Relaxed crystal structures

BaPtSi (P213), relaxed in r2SCAN+rVV10:
{"group": "P2_13", "cell": {"a": 6.651}, "sites": [["Ba", "4a", 0.3638, 0.3638, 0.3638], ["Pt", "4a", 0.0937, 0.0937, 0.0937], ["Si", "4a", 0.6531, 0.6531, 0.6531]]}

BaPt (P63/mmc), relaxed in rev-vdW-DF2:
{"group": "P6_3/mmc", "cell": {"a": 5.042, "c": 5.475}, "sites": [["Ba", "2c", "1/3", "2/3", 0.25], ["Pt", "2a", 0, 0, 0]]}

BaPtGe (P213), relaxed in r2SCAN+rVV10:
{"group": "P2_13", "cell": {"a": 6.759}, "sites": [["Ba", "4a", 0.1125, 0.1125, 0.1125], ["Pt", "4a", 0.8401, 0.8401, 0.8401], ["Ge", "4a", 0.4079, 0.4079, 0.4079]]}

Ba5Cd2Sb4O2 (C2/m), relaxed in r2SCAN+rVV10:
{"group": "C2/m", "cell": {"a": 17.211, "b": 4.946, "c": 12.23, "beta": 132.46}, "sites": [["Ba", "2a", 0, 0, 0], ["Ba", "4i", 0.0271, 0, 0.7045], ["Ba", "4i", 0.3023, 0, 0.6509], ["Cd", "4i", 0.261, 0, 0.1239], ["Sb", "4i", 0.365, 0, 0.0102], ["Sb", "4i", 0.3925, 0, 0.4345], ["O", "4i", 0.1257, 0, 0.3056]]}
